Relaxed structures from a DFT study of interstitial Cl in amorphous In-Ga-Zn oxide (In:Ga:Zn = 2:2:1)

They can include metastable forms and reference structures, such as a clean host or a free molecule. Learned potentials proposed many of the starting structures, and made any amorphous part.

A periodic cell (ClGa28In28O98Zn14, charge -1), relaxed in r2SCAN:
169
Lattice="13.0712 0 0 0 13.0712 0 0 0 13.0712" pbc="T T T"
O 12.726 6.291 0.073
O 1.244 3.922 0.207
Ga 1.466 5.816 0.379
O 7.763 7.2 0.404
Ga 11.117 10.389 0.41
O 1.457 12.002 0.432
Ga 7.355 5.401 0.52
O 8.755 4.168 0.637
In 10.842 5.09 0.601
O 7.097 10.061 0.615
O 3.354 5.47 0.667
In 10.978 0.971 0.99
In 6.131 8.35 1.107
O 12.5 9.342 1.057
Ga 1.084 10.338 1.139
O 10.301 11.912 1.061
O 6.534 1.941 1.238
O 4.411 9.869 1.235
In 5.76 11.582 1.158
O 11.432 3.232 1.303
O 4.309 0.022 1.36
O 3.958 3.037 1.365
Ga 4.898 1.643 2.025
Zn 4.566 4.805 2.032
O 6.458 5.207 2.115
In 12.577 7.592 2.104
O 1.183 6.386 2.211
In 8.214 2.752 2.286
O 10.939 6.355 2.287
O 9.397 1.118 2.409
O 2.044 9.603 2.584
In 8.904 12.081 2.614
Cl 9.306 9.378 2.747
O 0.059 11.267 2.718
O 12.182 1.066 2.759
In 12.745 3.085 2.797
O 5.351 8.174 3.018
Ga 3.893 9.482 3.029
O 6.862 12.063 2.953
O 1.55 3.64 3.331
Ga 0.228 12.875 3.49
Ga 1.989 5.447 3.555
O 3.789 5.503 3.644
O 1.89 0.511 3.837
O 4.415 1.561 3.801
O 9.358 4.361 3.809
Ga 10.02 6.126 3.821
O 6.965 2.988 3.943
Ga 0.827 10.067 3.93
O 4.53 11.1 4.018
In 7.184 5.032 4.115
O 8.333 6.801 4.076
O 12.737 8.647 4.083
Zn 3.635 12.808 4.084
Zn 2.64 2.321 4.183
O 9.918 12.147 4.395
Zn 10.874 0.729 4.493
O 12.022 3.605 4.678
In 4.585 7.092 4.718
O 3.368 8.753 4.719
Ga 6.264 11.656 4.697
In 8.302 8.607 5.007
Zn 5.931 1.871 5.102
O 12.58 0.075 5.209
O 11.029 6.726 5.221
Ga 10.271 3.57 5.261
O 1.39 5.671 5.251
O 1.431 11.027 5.315
O 7.565 10.529 5.363
O 9.729 1.869 5.515
O 5.898 5.656 5.548
Ga 11.652 8.448 5.543
O 6.202 0.082 5.777
Zn 0.507 3.887 5.774
O 10.105 9.37 5.898
In 3.349 10.453 5.982
In 1.334 0.096 6.139
O 1.903 2.414 6.099
In 9.365 11.325 6.168
O 3.376 12.71 6.179
O 6.667 8.13 6.295
O 4.93 2.646 6.621
O 10.01 4.5 6.811
O 4.07 7.023 6.937
O 5.274 10.782 6.876
In 2.074 6.024 7.108
Ga 5.931 6.652 7.176
O 12.413 7.986 7.23
In 11.254 6.152 7.285
Ga 3.249 2.75 7.375
O 0.038 4.944 7.377
Ga 6.458 9.559 7.464
In 9.528 1.635 7.578
In 4.965 12.879 7.575
Zn 6.073 3.691 7.697
O 2.498 9.807 7.741
O 9.283 12.62 7.72
O 11.621 2.003 7.895
O 7.917 2.958 7.919
O 9.296 7.034 7.979
O 2.832 4.356 8.162
O 8.127 9.96 8.15
O 0.984 12.997 8.197
O 6.633 5.463 8.306
In 8.736 5.015 8.493
In 3.6 8.386 8.675
Ga 12.54 0.728 8.849
O 3.488 1.579 8.787
O 5.669 8.422 8.82
In 12.402 3.722 8.896
Ga 12.461 8.812 8.891
O 2.146 6.926 8.964
Ga 9.081 8.543 9.001
O 6.503 0.002 9.119
Zn 8.037 11.753 9.076
O 11.009 5.279 9.254
O 0.064 10.423 9.328
In 2.012 11.134 9.303
O 3.999 11.94 9.268
O 10.714 9.27 9.376
Zn 7.248 1.785 9.487
O 5.727 3.183 9.617
Zn 1.995 1.047 9.824
O 9.325 1.715 9.772
O 0.308 2.079 9.931
In 2.348 5.171 10.092
O 11.678 12.88 10.131
Zn 11.351 10.892 10.278
O 12.962 7.835 10.435
Zn 4.246 2.293 10.519
O 0.412 4.64 10.521
O 8.325 4.681 10.509
O 2.874 9.292 10.513
O 8.167 8.262 10.641
O 6.646 10.771 10.626
O 9.31 11.771 10.63
Ga 5.312 12.091 10.561
Zn 6.274 8.81 10.663
Ga 10.054 0.368 10.795
Ga 6.582 4.181 10.873
O 1.661 12.541 10.919
In 11.938 6.074 11.057
O 3.726 4.199 11.293
Ga 1.485 8.258 11.277
O 5.112 0.715 11.538
O 7.303 2.494 11.578
In 9.349 3.172 11.557
O 11.265 3.963 11.773
O 2.217 6.616 11.779
O 2.635 1.865 11.943
In 0.03 2.882 11.947
O 12.109 11.103 12.09
O 4.347 11.323 12.109
Ga 0.232 12.476 12.125
O 10.204 6.487 12.188
Ga 9.031 7.845 12.24
O 5.015 8.174 12.183
In 8.18 10.935 12.161
O 6.071 5.244 12.257
Zn 4.309 6.254 12.264
O 9.819 1.28 12.362
Ga 3.71 9.604 12.428
Ga 6.616 1.174 12.617
O 9.739 9.515 12.611
In 3.141 13.004 12.646
O 12.68 1.012 12.757
Ga 3.029 3.488 12.925
O 1.916 9.207 12.869
O 7.264 12.616 13.042

A periodic cell (ClGa28In28O98Zn14, charge -1), relaxed in HSE06:
169
Lattice="13.0712 0 0 0 13.0712 0 0 0 13.0712" pbc="T T T"
O 12.719 6.277 0.069
O 1.255 3.913 0.153
Ga 1.457 5.8 0.368
O 7.748 7.206 0.411
Ga 11.122 10.404 0.417
O 1.471 11.996 0.429
Ga 7.353 5.408 0.528
In 10.835 5.096 0.609
O 7.072 10.052 0.582
O 8.751 4.178 0.664
O 3.339 5.47 0.656
In 10.992 0.978 0.997
In 6.113 8.356 1.088
O 12.501 9.349 1.071
Ga 1.091 10.337 1.142
O 10.346 11.929 1.099
O 6.515 1.924 1.236
O 4.411 9.906 1.229
In 5.783 11.585 1.167
O 4.33 0.016 1.321
O 3.952 3.039 1.341
O 11.477 3.247 1.284
Ga 4.869 1.638 2.002
Zn 4.547 4.807 2.02
O 6.446 5.204 2.109
In 12.577 7.594 2.098
O 1.157 6.37 2.205
In 8.177 2.739 2.267
O 10.948 6.362 2.293
O 9.386 1.14 2.367
O 2.046 9.595 2.582
In 8.927 12.111 2.614
O 0.087 11.273 2.724
O 12.174 1.067 2.783
In 12.705 3.082 2.833
Cl 9.27 9.414 2.751
O 6.89 12.056 2.941
O 5.311 8.16 2.972
Ga 3.895 9.501 3.016
O 1.515 3.627 3.326
Ga 1.952 5.428 3.55
Ga 0.23 12.877 3.5
O 3.747 5.496 3.624
O 4.402 1.568 3.778
O 9.369 4.391 3.838
Ga 10.033 6.145 3.833
O 1.89 0.495 3.861
O 6.99 3.006 3.946
Ga 0.836 10.062 3.929
O 4.546 11.105 4.012
In 7.208 5.051 4.08
O 8.348 6.825 4.073
O 12.732 8.655 4.084
Zn 3.648 12.816 4.127
Zn 2.614 2.312 4.186
O 9.912 12.179 4.398
Zn 10.899 0.734 4.548
O 12.009 3.598 4.704
In 4.542 7.082 4.663
O 3.385 8.767 4.709
Ga 6.279 11.657 4.676
In 8.301 8.621 5.009
Zn 5.908 1.893 5.089
O 12.599 0.052 5.224
O 11.033 6.732 5.238
Ga 10.257 3.59 5.287
O 1.4 5.654 5.261
O 1.448 11.008 5.318
O 7.575 10.541 5.356
O 9.749 1.884 5.546
O 5.895 5.702 5.459
Ga 11.653 8.451 5.548
O 6.164 0.082 5.748
Zn 0.501 3.882 5.793
O 10.107 9.384 5.878
In 3.357 10.436 5.985
O 1.901 2.404 6.105
In 9.37 11.328 6.146
In 1.341 0.069 6.154
O 3.376 12.688 6.197
O 6.711 8.129 6.327
O 4.916 2.694 6.601
O 10.002 4.528 6.827
O 4.075 7.015 6.91
O 5.281 10.751 6.879
In 2.1 5.997 7.105
Ga 5.931 6.629 7.102
O 12.391 7.997 7.241
In 11.255 6.161 7.304
Ga 3.247 2.744 7.377
O 0.031 4.946 7.386
Ga 6.453 9.533 7.502
In 9.529 1.624 7.594
In 4.984 12.819 7.559
Zn 6.088 3.664 7.712
O 2.522 9.812 7.749
O 9.289 12.613 7.693
O 11.604 2.02 7.932
O 7.931 2.943 7.924
O 9.316 7.036 8.025
O 2.813 4.343 8.168
O 6.648 5.458 8.234
O 8.118 9.947 8.176
O 0.971 13.014 8.2
In 8.73 5.025 8.49
In 3.591 8.371 8.671
O 3.474 1.592 8.793
O 5.639 8.433 8.847
Ga 12.539 0.746 8.863
In 12.399 3.737 8.905
O 2.164 6.905 8.945
Ga 12.458 8.813 8.9
Ga 9.087 8.55 9.028
Zn 8.056 11.752 9.065
O 6.507 13.055 9.084
O 11.02 5.287 9.265
O 0.084 10.414 9.325
In 2.024 11.121 9.316
O 3.997 11.945 9.258
O 10.72 9.282 9.389
Zn 7.247 1.767 9.485
O 5.749 3.175 9.636
Zn 1.981 1.054 9.831
O 9.306 1.69 9.782
O 0.29 2.092 9.956
In 2.321 5.166 10.092
O 11.662 12.882 10.114
Zn 11.38 10.901 10.278
O 12.965 7.828 10.433
Zn 4.26 2.277 10.51
O 0.393 4.646 10.524
O 8.329 4.657 10.493
O 2.862 9.279 10.504
Ga 5.312 12.081 10.547
O 6.64 10.771 10.633
O 9.297 11.774 10.64
O 8.174 8.277 10.668
Zn 6.271 8.809 10.674
Ga 10.052 0.358 10.804
Ga 6.6 4.159 10.898
O 1.654 12.537 10.917
In 11.928 6.081 11.064
O 3.72 4.221 11.278
Ga 1.483 8.254 11.28
O 5.16 0.69 11.516
In 9.351 3.158 11.544
O 7.318 2.491 11.609
O 11.239 3.975 11.779
O 2.201 6.612 11.772
O 2.708 1.843 11.923
In 13.049 2.896 11.963
In 8.165 10.925 12.149
O 12.111 11.12 12.099
O 4.323 11.316 12.074
Ga 0.244 12.481 12.14
Zn 4.299 6.233 12.249
O 10.207 6.503 12.208
O 4.998 8.169 12.197
O 6.085 5.243 12.255
Ga 9.031 7.858 12.268
O 9.863 1.292 12.357
Ga 3.706 9.607 12.43
Ga 6.625 1.152 12.622
O 9.73 9.532 12.64
In 3.151 12.985 12.632
O 12.695 1.017 12.769
Ga 3.033 3.48 12.895
O 1.915 9.213 12.862
O 7.291 12.606 13.057
